Relaxed surfaces of RbPd2Sb2 (C2/m)

Miller indices refer to the conventional cell with roughly a = 6.2 Å, b = 7.3 Å, c = 6.9 Å, beta = 111.1°. A slab's termination, or an adsorbate's site, needn't be the most stable one. Unless it was free, the lattice is the bulk crystal's, which may come from another functional.

A (001) slab (8 Pd, 4 Rb and 8 Sb atoms), relaxed in r2SCAN+rVV10:
20
Lattice="6.0617 0 0 0 7.2298 0 0 0 28.5111" pbc="T T F"
Rb 0.002 0 8.218
Sb 5.968 3.615 9.961
Sb 2.969 0 10.078
Pd 4.883 1.446 11.12
Pd 1.794 2.171 11.092
Pd 1.794 5.058 11.092
Pd 4.883 5.784 11.12
Sb 3.718 3.615 12.109
Sb 0.722 0 12.203
Rb 0.61 3.615 14.225
Rb 3.672 0 14.287
Sb 3.561 3.615 16.309
Sb 0.565 0 16.403
Pd 2.489 1.444 17.419
Pd 5.462 2.169 17.392
Pd 5.462 5.061 17.392
Pd 2.489 5.786 17.419
Sb 1.314 3.615 18.433
Sb 4.376 0 18.55
Rb 4.281 3.615 20.293

A (001) slab (4 Pd, 2 Rb and 4 Sb atoms), relaxed in r2SCAN+rVV10 with the first 4 atoms held:
10
Lattice="4.7174 0 0 -0.8228 4.6451 0 0 0 26.4253" pbc="T T F"
Rb 0 0 12.17
Sb 1.899 2.265 14.256
Pd 2.838 0.007 15.323
Pd -0.488 2.796 15.323
Sb 3.429 4.09 7.999
Pd 4.383 1.836 9.051
Pd 1.043 4.636 9.051
Sb 1.994 2.378 10.087
Sb 0.444 0.529 16.433
Rb 2.354 2.807 18.259
